Relaxed structures from a DFT study of the etch step (*O)3Si(OH) + HCOOH(g) → (*O)2Si(OCHO)(OH) + *OH (HCOOH breaking the Si-O back bond) on α-cristobalite SiO2(101) with 4.9 single silanols per nm²

They can include metastable forms, forms that only their symmetry keeps from distorting, and reference structures, such as a clean host or a free molecule. Many lattices were held, and may come from another functional. Learned potentials proposed many of the starting structures, and made any amorphous part.

A slab (1 C, 18 H, 66 O and 32 Si atoms), relaxed in r2SCAN+rVV10 with the first 40 atoms held:
117
Lattice="12.8567 0 0 -2.0524 12.6918 0 0 0 25" pbc="T T F"
H 7.08 2.814 6
H 3.353 5.987 6
H -0.375 9.16 6
H 8.755 12.333 6
H 1.73 0.184 6.474
H 10.859 3.357 6.474
H 7.132 6.53 6.474
H 3.405 9.703 6.474
O 5.86 1.102 7.332
O 2.133 4.275 7.332
O 11.262 7.448 7.332
O 7.535 10.621 7.332
Si 6.589 2.542 7.355
Si 2.862 5.715 7.355
Si -0.866 8.888 7.355
Si 8.264 12.061 7.355
Si 2.254 0.295 7.843
O 9.267 0.518 7.774
Si 11.383 3.467 7.843
O 5.539 3.691 7.774
Si 7.656 6.64 7.843
O 1.812 6.864 7.774
Si 3.929 9.813 7.843
O 10.941 10.037 7.774
O 0 2.816 7.898
O 9.129 5.989 7.898
O 5.402 9.162 7.898
O 1.675 12.335 7.898
Si 5.232 0.017 8.345
O 2.383 1.84 8.29
Si 1.505 3.19 8.345
O 11.512 5.013 8.29
Si 10.634 6.363 8.345
O 7.785 8.186 8.29
Si 6.907 9.536 8.345
O 4.058 11.358 8.29
O 7.806 2.577 8.414
O 4.078 5.75 8.414
O 0.351 8.923 8.414
O 9.481 12.096 8.414
Si 5.381 4.895 8.848
Si 9.105 1.72 8.855
O 10.409 2.673 8.867
O 6.682 5.851 8.864
Si 1.651 8.065 8.853
O 2.953 9.021 8.864
Si 10.779 11.236 8.854
O -0.775 12.192 8.866
O 5.218 0.653 9.829
O 1.522 3.812 9.834
O 10.664 7.013 9.818
O 6.954 10.186 9.817
O 5.207 4.326 10.349
O 1.464 7.476 10.345
O 10.564 10.654 10.345
O 8.904 1.169 10.368
O 9.2 5.344 11.213
O 5.416 8.58 11.21
Si 6.258 9.963 11.247
Si 4.553 0.448 11.286
O 0.035 2.172 11.261
Si 0.843 3.579 11.277
Si 9.982 6.765 11.252
O 1.684 11.741 11.3
O 3.594 1.699 11.634
O -0.164 4.805 11.591
O 8.951 7.965 11.574
O 5.287 11.214 11.551
Si 9.375 1.39 11.901
Si 5.667 4.593 11.877
Si 1.926 7.717 11.88
Si 11.037 10.854 11.883
O 3.4 7.114 12.149
O -0.354 10.231 12.113
O 10.831 0.758 12.164
O 7.127 3.97 12.175
O 5.806 6.169 12.207
O 2.041 9.29 12.215
O 9.491 2.949 12.303
O -1.709 12.422 12.255
O 5.737 0.43 12.386
Si 12.39 1.116 12.393
O 1.981 3.592 12.425
Si 8.679 4.345 12.385
O 11.135 6.788 12.386
Si 4.942 7.526 12.354
O 7.397 9.943 12.395
Si 1.178 10.648 12.396
Si -0.394 5.93 12.738
Si 8.718 9.07 12.738
Si 5.002 12.271 12.74
Si 3.356 2.817 12.793
O 4.593 3.865 12.833
O 0.873 6.932 12.828
O 9.982 10.073 12.834
O 8.298 0.639 12.877
O 8.924 5.085 13.819
O 5.19 8.214 13.814
O -0.234 1.776 13.863
O 1.317 11.236 13.895
H 6.102 8.173 14.139
O 8.365 8.318 14.14
O 4.74 11.505 14.145
H 9.818 4.999 14.184
O -0.749 5.213 14.158
H 8.697 7.417 14.248
H 4.988 10.573 14.206
H 2.196 11.46 14.225
H 0.643 1.658 14.251
O 3.114 2.17 14.252
H -0.316 4.375 14.356
H 7.982 1.599 14.495
H 3.922 1.919 14.738
O 5.713 1.682 15.102
O 7.868 2.322 15.151
C 6.591 2.422 15.483
H 6.434 3.272 16.161

A slab (1 C, 18 H, 66 O and 32 Si atoms), relaxed in r2SCAN+rVV10 with the first 40 atoms held:
117
Lattice="12.8567 0 0 -2.0524 12.6918 0 0 0 25" pbc="T T F"
H 7.08 2.814 6
H 3.353 5.987 6
H -0.375 9.16 6
H 8.755 12.333 6
H 1.73 0.184 6.474
H 10.859 3.357 6.474
H 7.132 6.53 6.474
H 3.405 9.703 6.474
O 5.86 1.102 7.332
O 2.133 4.275 7.332
O 11.262 7.448 7.332
O 7.535 10.621 7.332
Si 6.589 2.542 7.355
Si 2.862 5.715 7.355
Si -0.866 8.888 7.355
Si 8.264 12.061 7.355
Si 2.254 0.295 7.843
O 9.267 0.518 7.774
Si 11.383 3.467 7.843
O 5.539 3.691 7.774
Si 7.656 6.64 7.843
O 1.812 6.864 7.774
Si 3.929 9.813 7.843
O 10.941 10.037 7.774
O 0 2.816 7.898
O 9.129 5.989 7.898
O 5.402 9.162 7.898
O 1.675 12.335 7.898
Si 5.232 0.017 8.345
O 2.383 1.84 8.29
Si 1.505 3.19 8.345
O 11.512 5.013 8.29
Si 10.634 6.363 8.345
O 7.785 8.186 8.29
Si 6.907 9.536 8.345
O 4.058 11.358 8.29
O 7.806 2.577 8.414
O 4.078 5.75 8.414
O 0.351 8.923 8.414
O 9.481 12.096 8.414
Si 5.381 4.895 8.848
Si 9.105 1.72 8.856
O 10.409 2.673 8.867
O 6.682 5.851 8.864
Si 1.651 8.065 8.853
O 2.953 9.022 8.864
Si 10.779 11.236 8.854
O -0.775 12.192 8.866
O 5.219 0.653 9.829
O 1.521 3.813 9.833
O 10.664 7.013 9.818
O 6.955 10.186 9.817
O 5.205 4.328 10.35
O 1.464 7.477 10.345
O 10.565 10.653 10.345
O 8.903 1.17 10.369
O 9.204 5.341 11.213
O 5.422 8.575 11.209
Si 6.26 9.96 11.246
Si 4.554 0.446 11.286
O 0.038 2.172 11.263
Si 0.844 3.581 11.276
Si 9.983 6.764 11.252
O 1.685 11.739 11.297
O 5.286 11.209 11.549
O 3.595 1.695 11.637
O -0.164 4.806 11.592
O 8.95 7.962 11.575
Si 9.375 1.387 11.902
Si 5.668 4.591 11.879
Si 1.927 7.717 11.881
Si 11.038 10.854 11.883
O 3.401 7.114 12.149
O -0.352 10.232 12.114
O 10.832 0.757 12.162
O 7.129 3.969 12.171
O 5.805 6.165 12.215
O 2.043 9.29 12.217
O 9.49 2.946 12.307
O -1.708 12.421 12.254
O 5.739 0.426 12.386
Si 12.391 1.116 12.393
O 1.984 3.596 12.421
Si 8.681 4.343 12.386
O 11.137 6.79 12.385
Si 4.944 7.524 12.355
O 7.399 9.943 12.394
Si 1.181 10.648 12.395
Si -0.394 5.931 12.738
Si 8.719 9.07 12.738
Si 5.004 12.265 12.74
Si 3.355 2.815 12.793
O 4.598 3.858 12.836
O 0.874 6.932 12.828
O 9.984 10.071 12.833
O 8.3 0.632 12.877
O 8.923 5.089 13.817
O 5.191 8.217 13.813
O -0.235 1.773 13.865
O 1.322 11.24 13.893
H 6.104 8.178 14.138
O 8.364 8.318 14.14
O 4.744 11.495 14.144
H 0.646 1.661 14.248
H 9.816 5.003 14.185
O -0.751 5.216 14.158
H 8.695 7.417 14.248
H 4.984 10.56 14.196
H 2.202 11.456 14.224
O 3.101 2.17 14.251
H -0.313 4.381 14.361
H 7.974 1.607 14.514
H 3.905 1.896 14.732
O 5.697 1.647 15.087
O 7.829 2.361 15.127
C 6.544 2.44 15.432
H 6.346 3.326 16.05

A slab (1 C, 18 H, 66 O and 32 Si atoms), relaxed in r2SCAN+rVV10 with the first 40 atoms held:
117
Lattice="12.8567 0 0 -2.0524 12.6918 0 0 0 25" pbc="T T F"
H 7.08 2.814 6
H 3.353 5.987 6
H -0.375 9.16 6
H 8.755 12.333 6
H 1.73 0.184 6.474
H 10.859 3.357 6.474
H 7.132 6.53 6.474
H 3.405 9.703 6.474
O 5.86 1.102 7.332
O 2.133 4.275 7.332
O 11.262 7.448 7.332
O 7.535 10.621 7.332
Si 6.589 2.542 7.355
Si 2.862 5.715 7.355
Si -0.866 8.888 7.355
Si 8.264 12.061 7.355
Si 2.254 0.295 7.843
O 9.267 0.518 7.774
Si 11.383 3.467 7.843
O 5.539 3.691 7.774
Si 7.656 6.64 7.843
O 1.812 6.864 7.774
Si 3.929 9.813 7.843
O 10.941 10.037 7.774
O 0 2.816 7.898
O 9.129 5.989 7.898
O 5.402 9.162 7.898
O 1.675 12.335 7.898
Si 5.232 0.017 8.345
O 2.383 1.84 8.29
Si 1.505 3.19 8.345
O 11.512 5.013 8.29
Si 10.634 6.363 8.345
O 7.785 8.186 8.29
Si 6.907 9.536 8.345
O 4.058 11.358 8.29
O 7.806 2.577 8.414
O 4.078 5.75 8.414
O 0.351 8.923 8.414
O 9.481 12.096 8.414
Si 9.103 1.72 8.847
Si 10.769 11.235 8.849
O 10.402 2.679 8.858
Si 5.378 4.893 8.861
O 6.683 5.849 8.866
Si 1.646 8.059 8.851
O 2.953 9.016 8.872
O -0.774 12.182 8.872
O 1.608 3.894 9.792
O 10.712 7.008 9.816
O 6.877 10.193 9.83
O 5.288 0.587 9.863
O 8.918 1.147 10.348
O 1.428 7.431 10.325
O 10.465 10.654 10.327
O 5.218 4.345 10.379
O 9.563 5.087 11.172
Si 4.686 0.275 11.328
O 11.364 1.079 11.303
O 0.891 1.946 11.328
Si 1.231 3.523 11.307
Si 10.174 6.582 11.268
O 5.7 8.374 11.285
Si 6.407 9.825 11.326
O 1.853 11.549 11.278
Si 9.81 1.269 11.695
O 3.731 1.505 11.738
O 9.059 7.662 11.706
O -0.281 10.086 11.743
O -0.001 4.464 11.767
Si 1.992 7.557 11.836
Si 11.098 10.704 11.813
O 7.349 3.928 11.926
Si 5.841 4.472 11.877
O 3.507 7.008 11.912
O 5.417 10.941 11.939
Si -0.141 1.047 12.174
O 2.471 3.77 12.31
Si 8.886 4.15 12.321
O 11.384 6.627 12.334
O 2.026 9.099 12.298
O 7.702 9.849 12.293
Si 1.177 10.477 12.302
O -1.659 12.229 12.346
O 9.602 2.71 12.388
O 5.862 6.006 12.393
Si 5.007 7.369 12.356
O 5.831 0.184 12.483
H 7.723 11.918 12.61
O 9.452 0.123 12.774
Si 3.603 2.719 12.805
Si -0.226 5.708 12.79
O 1.082 6.656 12.824
Si 8.899 8.866 12.779
O 10.207 9.815 12.826
O 4.981 3.552 12.887
Si 4.613 11.662 13.136
O 12.49 1.715 13.65
O 9.03 4.92 13.755
O 4.935 8.117 13.809
O 1.018 11.115 13.789
H 3.931 9.676 13.905
O 3.639 10.609 13.894
O 3.138 2.14 14.249
H 9.908 4.875 14.163
O -0.638 5.097 14.243
O 8.52 8.23 14.217
H 5.744 8.447 14.228
H 0.197 1.361 14.345
H 8.644 7.275 14.294
H 1.842 10.983 14.285
H -0.338 4.195 14.407
O 5.419 12.404 14.4
H 3.417 1.244 14.463
O 6.43 10.481 14.956
C 6.194 11.648 15.167
H 6.594 12.209 16.021

A slab (1 C, 18 H, 66 O and 32 Si atoms), relaxed in r2SCAN+rVV10 with the first 40 atoms held:
117
Lattice="12.8567 0 0 -2.0524 12.6918 0 0 0 25" pbc="T T F"
H 7.08 2.814 6
H 3.353 5.987 6
H -0.375 9.16 6
H 8.755 12.333 6
H 1.73 0.184 6.474
H 10.859 3.357 6.474
H 7.132 6.53 6.474
H 3.405 9.703 6.474
O 5.86 1.102 7.332
O 2.133 4.275 7.332
O 11.262 7.448 7.332
O 7.535 10.621 7.332
Si 6.589 2.542 7.355
Si 2.862 5.715 7.355
Si -0.866 8.888 7.355
Si 8.264 12.061 7.355
Si 2.254 0.295 7.843
O 9.267 0.518 7.774
Si 11.383 3.467 7.843
O 5.539 3.691 7.774
Si 7.656 6.64 7.843
O 1.812 6.864 7.774
Si 3.929 9.813 7.843
O 10.941 10.037 7.774
O 0 2.816 7.898
O 9.129 5.989 7.898
O 5.402 9.162 7.898
O 1.675 12.335 7.898
Si 5.232 0.017 8.345
O 2.383 1.84 8.29
Si 1.505 3.19 8.345
O 11.512 5.013 8.29
Si 10.634 6.363 8.345
O 7.785 8.186 8.29
Si 6.907 9.536 8.345
O 4.058 11.358 8.29
O 7.806 2.577 8.414
O 4.078 5.75 8.414
O 0.351 8.923 8.414
O 9.481 12.096 8.414
Si 5.38 4.895 8.843
Si 9.102 1.719 8.853
O 10.408 2.671 8.867
O 6.683 5.848 8.867
Si 1.651 8.065 8.856
O 2.954 9.021 8.865
Si 10.779 11.238 8.856
O -0.773 12.193 8.866
O 5.239 0.658 9.827
O 1.54 3.802 9.838
O 10.662 6.992 9.829
O 6.94 10.186 9.819
O 8.871 1.154 10.348
O 5.18 4.318 10.337
O 1.47 7.489 10.356
O 10.581 10.673 10.357
O 5.495 8.505 11.213
Si 4.586 0.403 11.277
O 0.041 2.178 11.277
Si 0.867 3.57 11.283
O 9.256 5.316 11.287
Si 10.017 6.747 11.283
Si 6.272 9.926 11.259
O 1.758 11.675 11.257
O 3.564 1.607 11.633
O -0.118 4.808 11.599
O 8.983 7.944 11.607
O 5.244 11.123 11.598
Si 9.377 1.329 11.877
Si 5.694 4.538 11.852
Si 1.962 7.694 11.889
Si 11.058 10.868 11.895
O 10.844 0.685 12.043
O 7.148 3.877 12.077
O 3.441 7.087 12.116
O -0.323 10.254 12.111
O 5.832 6.097 12.241
O 9.51 2.884 12.301
O 2.062 9.259 12.27
O -1.691 12.43 12.3
O 5.761 0.436 12.389
Si 12.367 1.107 12.382
O 2.019 3.55 12.425
Si 8.69 4.276 12.393
O 11.185 6.783 12.401
Si 4.985 7.47 12.36
O 7.429 9.939 12.388
Si 1.218 10.631 12.386
Si 5.014 12.241 12.749
O 8.338 0.546 12.843
Si 3.386 2.759 12.755
O 4.634 3.78 12.814
Si -0.349 5.916 12.762
O 0.932 6.896 12.848
Si 8.746 9.07 12.751
O 10.017 10.064 12.84
O 8.894 4.982 13.84
O 5.209 8.159 13.819
O -0.268 1.701 13.874
O 1.386 11.305 13.854
H -0.427 2.637 14.048
O -0.594 5.141 14.172
H 6.11 8.107 14.173
O 8.386 8.344 14.164
H 2.286 11.355 14.204
O 4.655 11.528 14.166
O 3.356 2.112 14.258
H 8.767 7.473 14.324
H 5.009 10.645 14.328
H 2.756 1.373 14.418
H 6.372 2.621 14.407
H 11.357 5.18 14.501
H 8.355 4.585 14.575
C 6.322 3.263 15.303
H 4.533 2.673 15.465
O 7.235 3.985 15.648
O 5.194 3.194 15.977

A slab (1 C, 18 H, 66 O and 32 Si atoms), relaxed in r2SCAN+rVV10 with the first 40 atoms held:
117
Lattice="12.8567 0 0 -2.0524 12.6918 0 0 0 25" pbc="T T F"
H 7.08 2.814 6
H 3.353 5.987 6
H -0.375 9.16 6
H 8.755 12.333 6
H 1.73 0.184 6.474
H 10.859 3.357 6.474
H 7.132 6.53 6.474
H 3.405 9.703 6.474
O 5.86 1.102 7.332
O 2.133 4.275 7.332
O 11.262 7.448 7.332
O 7.535 10.621 7.332
Si 6.589 2.542 7.355
Si 2.862 5.715 7.355
Si -0.866 8.888 7.355
Si 8.264 12.061 7.355
Si 2.254 0.295 7.843
O 9.267 0.518 7.774
Si 11.383 3.467 7.843
O 5.539 3.691 7.774
Si 7.656 6.64 7.843
O 1.812 6.864 7.774
Si 3.929 9.813 7.843
O 10.941 10.037 7.774
O 0 2.816 7.898
O 9.129 5.989 7.898
O 5.402 9.162 7.898
O 1.675 12.335 7.898
Si 5.232 0.017 8.345
O 2.383 1.84 8.29
Si 1.505 3.19 8.345
O 11.512 5.013 8.29
Si 10.634 6.363 8.345
O 7.785 8.186 8.29
Si 6.907 9.536 8.345
O 4.058 11.358 8.29
O 7.806 2.577 8.414
O 4.078 5.75 8.414
O 0.351 8.923 8.414
O 9.481 12.096 8.414
Si 9.104 1.719 8.856
O 10.409 2.672 8.868
Si 5.377 4.892 8.857
O 6.682 5.847 8.865
Si 1.648 8.064 8.853
O 2.954 9.018 8.866
Si 10.784 11.24 8.851
O -0.773 12.197 8.866
O 5.25 0.689 9.804
O 1.532 3.836 9.821
O 10.665 7.002 9.822
O 6.906 10.154 9.84
O 1.423 7.492 10.346
O 8.913 1.155 10.367
O 5.185 4.326 10.359
O 10.608 10.672 10.353
Si 4.599 0.426 11.248
O 0.077 2.165 11.222
O 9.203 5.325 11.221
O 1.823 11.669 11.235
Si 0.857 3.586 11.258
Si 9.986 6.746 11.256
O 5.495 8.51 11.342
Si 6.275 9.925 11.308
O 3.543 1.598 11.594
O -0.169 4.787 11.591
O 8.964 7.954 11.577
O 5.266 11.142 11.654
Si 9.405 1.361 11.897
Si 5.648 4.526 11.902
Si 1.925 7.678 11.876
Si -1.756 10.882 11.884
O 10.878 0.761 12.149
O 7.126 3.92 12.138
O 3.388 7.031 12.055
O -0.275 10.295 12.123
O 5.796 0.513 12.331
O 9.491 2.92 12.3
O 5.76 6.081 12.311
O 2.07 9.238 12.267
O -1.658 12.447 12.274
Si 12.43 1.138 12.378
O 2.012 3.601 12.392
Si 8.668 4.31 12.376
O 11.137 6.769 12.39
Si 4.902 7.45 12.427
O 7.47 9.955 12.407
Si 1.279 10.64 12.376
Si 3.325 2.723 12.744
Si -0.398 5.905 12.745
Si 8.794 9.073 12.738
O 4.604 3.708 12.833
O 0.872 6.901 12.834
O 10.059 10.076 12.819
Si 5.002 12.294 12.765
O 8.406 0.52 12.88
O -0.199 1.844 13.83
O 8.892 5.033 13.822
O 1.517 11.341 13.828
O 4.92 8.07 13.917
H 0.707 1.8 14.172
O 2.966 1.99 14.155
H 9.8 5.009 14.161
O -0.753 5.17 14.155
H 8.655 7.392 14.213
O 8.568 8.354 14.175
H 2.424 11.293 14.172
O 4.573 11.689 14.197
H 3.327 1.106 14.299
H -0.399 4.283 14.294
H 5.713 8.444 14.319
H 7.43 12.167 14.32
H 5.206 11.106 14.677
O 8.073 11.78 14.952
O 6.456 10.275 15.44
C 7.577 10.723 15.57
H 8.325 10.278 16.235

A slab (1 C, 18 H, 66 O and 32 Si atoms), relaxed in r2SCAN+rVV10 with the first 40 atoms held:
117
Lattice="12.8567 0 0 -2.0524 12.6918 0 0 0 25" pbc="T T F"
H 7.08 2.814 6
H 3.353 5.987 6
H -0.375 9.16 6
H 8.755 12.333 6
H 1.73 0.184 6.474
H 10.859 3.357 6.474
H 7.132 6.53 6.474
H 3.405 9.703 6.474
O 5.86 1.102 7.332
O 2.133 4.275 7.332
O 11.262 7.448 7.332
O 7.535 10.621 7.332
Si 6.589 2.542 7.355
Si 2.862 5.715 7.355
Si -0.866 8.888 7.355
Si 8.264 12.061 7.355
Si 2.254 0.295 7.843
O 9.267 0.518 7.774
Si 11.383 3.467 7.843
O 5.539 3.691 7.774
Si 7.656 6.64 7.843
O 1.812 6.864 7.774
Si 3.929 9.813 7.843
O 10.941 10.037 7.774
O 0 2.816 7.898
O 9.129 5.989 7.898
O 5.402 9.162 7.898
O 1.675 12.335 7.898
Si 5.232 0.017 8.345
O 2.383 1.84 8.29
Si 1.505 3.19 8.345
O 11.512 5.013 8.29
Si 10.634 6.363 8.345
O 7.785 8.186 8.29
Si 6.907 9.536 8.345
O 4.058 11.358 8.29
O 7.806 2.577 8.414
O 4.078 5.75 8.414
O 0.351 8.923 8.414
O 9.481 12.096 8.414
Si 9.098 1.72 8.844
O 10.41 2.665 8.871
Si 5.38 4.892 8.853
O 6.682 5.85 8.864
Si 1.651 8.065 8.855
O 2.954 9.02 8.865
Si 10.782 11.239 8.855
O -0.774 12.196 8.867
O 5.252 0.681 9.81
O 1.538 3.798 9.841
O 10.682 7.008 9.82
O 6.925 10.172 9.83
O 8.834 1.145 10.334
O 5.213 4.311 10.35
O 1.455 7.495 10.354
O 10.597 10.676 10.36
O 9.277 5.291 11.213
Si 4.622 0.426 11.267
O 0.125 2.162 11.337
Si 0.924 3.571 11.313
Si 10.025 6.728 11.259
O 5.509 8.516 11.29
Si 6.292 9.928 11.293
O 1.823 11.68 11.253
O 3.586 1.606 11.635
O -0.095 4.784 11.634
O 8.979 7.911 11.596
O 5.289 11.141 11.652
Si 9.41 1.326 11.827
O 10.87 0.658 11.934
Si 5.71 4.53 11.879
Si 1.966 7.692 11.882
Si 11.095 10.854 11.893
O 7.188 3.913 12.109
O 3.432 7.055 12.08
O -0.273 10.275 12.1
O 5.832 6.094 12.248
O 5.828 0.483 12.343
O 9.551 2.873 12.256
O 2.095 9.255 12.268
O -1.685 12.408 12.336
Si 12.37 1.084 12.37
O 2.087 3.591 12.433
Si 8.736 4.269 12.356
O 11.183 6.765 12.388
Si 4.965 7.451 12.395
O 7.487 9.943 12.391
Si 1.273 10.639 12.377
Si 8.786 9.041 12.741
Si 3.42 2.733 12.798
O 4.672 3.753 12.835
Si -0.346 5.919 12.762
O 0.918 6.921 12.848
O 10.07 10.023 12.833
Si 5.04 12.279 12.778
O 8.446 0.517 12.874
O 12.409 1.783 13.84
O 8.976 4.959 13.815
O 1.458 11.327 13.842
O 5.075 8.075 13.883
H 9.891 4.942 14.136
O -0.715 5.219 14.187
O 8.483 8.335 14.174
H 2.351 11.298 14.217
O 4.662 11.675 14.222
H 7.54 12.561 14.215
H 3.15 1.086 14.28
O 3.273 2.041 14.25
H 8.732 7.408 14.272
H 5.947 8.259 14.253
H -0.234 4.418 14.423
H 12.07 1.245 14.564
H 5.365 11.22 14.729
O 8.286 12.282 14.799
O 6.85 10.683 15.495
C 7.939 11.207 15.502
H 8.782 10.843 16.103

A slab (1 C, 18 H, 66 O and 32 Si atoms), relaxed in r2SCAN+rVV10 with the first 40 atoms held:
117
Lattice="12.8567 0 0 -2.0524 12.6918 0 0 0 25" pbc="T T F"
H 7.08 2.814 6
H 3.353 5.987 6
H -0.375 9.16 6
H 8.755 12.333 6
H 1.73 0.184 6.474
H 10.859 3.357 6.474
H 7.132 6.53 6.474
H 3.405 9.703 6.474
O 5.86 1.102 7.332
O 2.133 4.275 7.332
O 11.262 7.448 7.332
O 7.535 10.621 7.332
Si 6.589 2.542 7.355
Si 2.862 5.715 7.355
Si -0.866 8.888 7.355
Si 8.264 12.061 7.355
Si 2.254 0.295 7.843
O 9.267 0.518 7.774
Si 11.383 3.467 7.843
O 5.539 3.691 7.774
Si 7.656 6.64 7.843
O 1.812 6.864 7.774
Si 3.929 9.813 7.843
O 10.941 10.037 7.774
O 0 2.816 7.898
O 9.129 5.989 7.898
O 5.402 9.162 7.898
O 1.675 12.335 7.898
Si 5.232 0.017 8.345
O 2.383 1.84 8.29
Si 1.505 3.19 8.345
O 11.512 5.013 8.29
Si 10.634 6.363 8.345
O 7.785 8.186 8.29
Si 6.907 9.536 8.345
O 4.058 11.358 8.29
O 7.806 2.577 8.414
O 4.078 5.75 8.414
O 0.351 8.923 8.414
O 9.481 12.096 8.414
Si 9.109 1.72 8.852
O 10.409 2.678 8.866
Si 5.378 4.894 8.857
O 6.682 5.847 8.865
Si 1.65 8.065 8.855
O 2.954 9.021 8.865
Si 10.776 11.236 8.852
O -0.773 12.188 8.867
O 5.222 0.624 9.849
O 1.522 3.849 9.811
O 10.661 7.009 9.821
O 6.956 10.182 9.817
O 10.533 10.658 10.338
O 8.935 1.149 10.356
O 5.194 4.341 10.368
O 1.457 7.492 10.354
O 0.125 2.139 11.228
O 9.206 5.332 11.221
O 5.469 8.504 11.188
Si 6.267 9.913 11.24
Si 4.592 0.406 11.323
Si 0.861 3.584 11.252
Si 9.986 6.753 11.257
O 1.735 11.697 11.36
O -0.191 4.764 11.589
O 8.956 7.951 11.591
O 5.243 11.122 11.556
O 3.617 1.638 11.695
Si 9.425 1.364 11.886
Si 5.667 4.558 11.905
Si 1.919 7.697 11.894
Si 11.044 10.835 11.865
O -0.355 10.172 12.02
O 10.899 0.768 12.142
O 3.402 7.1 12.13
O 7.138 3.944 12.153
O 9.51 2.926 12.277
O 5.787 6.125 12.292
O 2.026 9.255 12.297
O -1.661 12.396 12.254
O 5.788 0.39 12.425
Si 12.459 1.107 12.375
O 2.034 3.652 12.356
Si 8.689 4.312 12.377
O 11.141 6.77 12.391
Si 4.942 7.498 12.355
O 7.404 9.931 12.387
Si 1.148 10.612 12.422
Si -0.401 5.892 12.738
Si 8.727 9.068 12.745
Si 5.078 12.234 12.714
O 8.377 0.558 12.825
Si 3.337 2.801 12.797
O 0.88 6.875 12.826
O 9.994 10.067 12.833
O 4.623 3.786 12.868
O -0.144 1.796 13.829
O 8.931 5.015 13.83
O 5.163 8.261 13.789
O 1.139 11.183 13.926
H 0.774 1.781 14.147
H 6.065 8.211 14.14
H 4.906 10.466 14.1
O 4.93 11.436 14.146
O 2.904 2.197 14.233
H 9.844 4.978 14.155
O -0.76 5.167 14.153
O 8.366 8.336 14.155
H -0.373 4.299 14.317
H 8.714 7.447 14.293
H 1.826 11.754 14.301
H 3.495 1.583 14.717
O 4.598 0.461 15.373
H 4.658 12.157 15.582
C 5.412 0.661 16.262
O 6.561 0.057 16.381
H 5.242 1.392 17.064

A slab (1 C, 18 H, 66 O and 32 Si atoms), relaxed in r2SCAN+rVV10 with the first 40 atoms held:
117
Lattice="12.8567 0 0 -2.0524 12.6918 0 0 0 25" pbc="T T F"
H 7.08 2.814 6
H 3.353 5.987 6
H -0.375 9.16 6
H 8.755 12.333 6
H 1.73 0.184 6.474
H 10.859 3.357 6.474
H 7.132 6.53 6.474
H 3.405 9.703 6.474
O 5.86 1.102 7.332
O 2.133 4.275 7.332
O 11.262 7.448 7.332
O 7.535 10.621 7.332
Si 6.589 2.542 7.355
Si 2.862 5.715 7.355
Si -0.866 8.888 7.355
Si 8.264 12.061 7.355
Si 2.254 0.295 7.843
O 9.267 0.518 7.774
Si 11.383 3.467 7.843
O 5.539 3.691 7.774
Si 7.656 6.64 7.843
O 1.812 6.864 7.774
Si 3.929 9.813 7.843
O 10.941 10.037 7.774
O 0 2.816 7.898
O 9.129 5.989 7.898
O 5.402 9.162 7.898
O 1.675 12.335 7.898
Si 5.232 0.017 8.345
O 2.383 1.84 8.29
Si 1.505 3.19 8.345
O 11.512 5.013 8.29
Si 10.634 6.363 8.345
O 7.785 8.186 8.29
Si 6.907 9.536 8.345
O 4.058 11.358 8.29
O 7.806 2.577 8.414
O 4.078 5.75 8.414
O 0.351 8.923 8.414
O 9.481 12.096 8.414
Si 9.107 1.718 8.853
O 10.407 2.677 8.864
Si 5.378 4.89 8.86
O 6.681 5.844 8.865
Si 1.649 8.064 8.857
O 2.955 9.027 8.877
Si 10.78 11.239 8.851
O -0.769 12.19 8.866
O 5.236 0.633 9.844
O 1.523 3.876 9.795
O 10.65 7.008 9.824
O 6.919 10.163 9.826
O 8.93 1.132 10.346
O 10.577 10.669 10.346
O 5.189 4.309 10.362
O 1.45 7.499 10.356
O 0.106 2.175 11.195
Si 0.847 3.614 11.228
O 5.629 8.299 11.186
Si 6.249 9.8 11.245
Si 4.627 0.449 11.328
O 9.138 5.408 11.254
Si 9.972 6.798 11.27
H 4.168 10.617 11.262
O 1.964 11.642 11.423
O 3.488 1.56 11.628
O -0.2 4.795 11.562
O 8.989 8.035 11.599
O 5.043 10.839 11.607
Si 9.447 1.391 11.859
Si 5.67 4.437 11.907
Si 1.94 7.669 11.894
Si 11.09 10.893 11.867
O -0.288 10.266 12.039
O 10.909 0.764 12.11
O 7.157 3.842 12.117
O 3.424 7.061 12.072
O 9.588 2.972 12.163
O -1.624 12.458 12.234
O 2.033 3.674 12.32
O 2.059 9.224 12.316
O 5.8 0.672 12.412
Si 12.456 1.145 12.351
Si 8.69 4.3 12.356
O 5.758 5.974 12.384
O 11.138 6.789 12.396
Si 4.977 7.381 12.368
O 7.39 9.987 12.372
Si 1.233 10.612 12.461
Si 3.274 2.73 12.745
Si -0.407 5.899 12.733
Si 8.739 9.161 12.742
O 4.636 3.605 12.838
O 0.889 6.866 12.828
O 10.02 10.146 12.83
O 8.42 0.653 12.856
Si 6.973 0.343 13.463
H 4.915 10.827 13.739
O -0.164 1.854 13.798
O 8.899 4.922 13.845
O 5.128 8.168 13.781
O 1.234 11.212 13.956
H 0.752 1.826 14.126
O -0.76 5.153 14.136
O 2.775 2.135 14.166
H 9.809 4.898 14.176
H 6.016 8.222 14.161
O 8.382 8.458 14.165
O 4.771 11.635 14.245
H -0.398 4.267 14.271
H 8.853 7.654 14.407
H 2.028 11.592 14.354
O 6.836 1.48 14.706
H 3.366 1.566 14.693
O 4.791 0.817 15.343
C 5.762 1.539 15.461
H 5.832 2.33 16.22
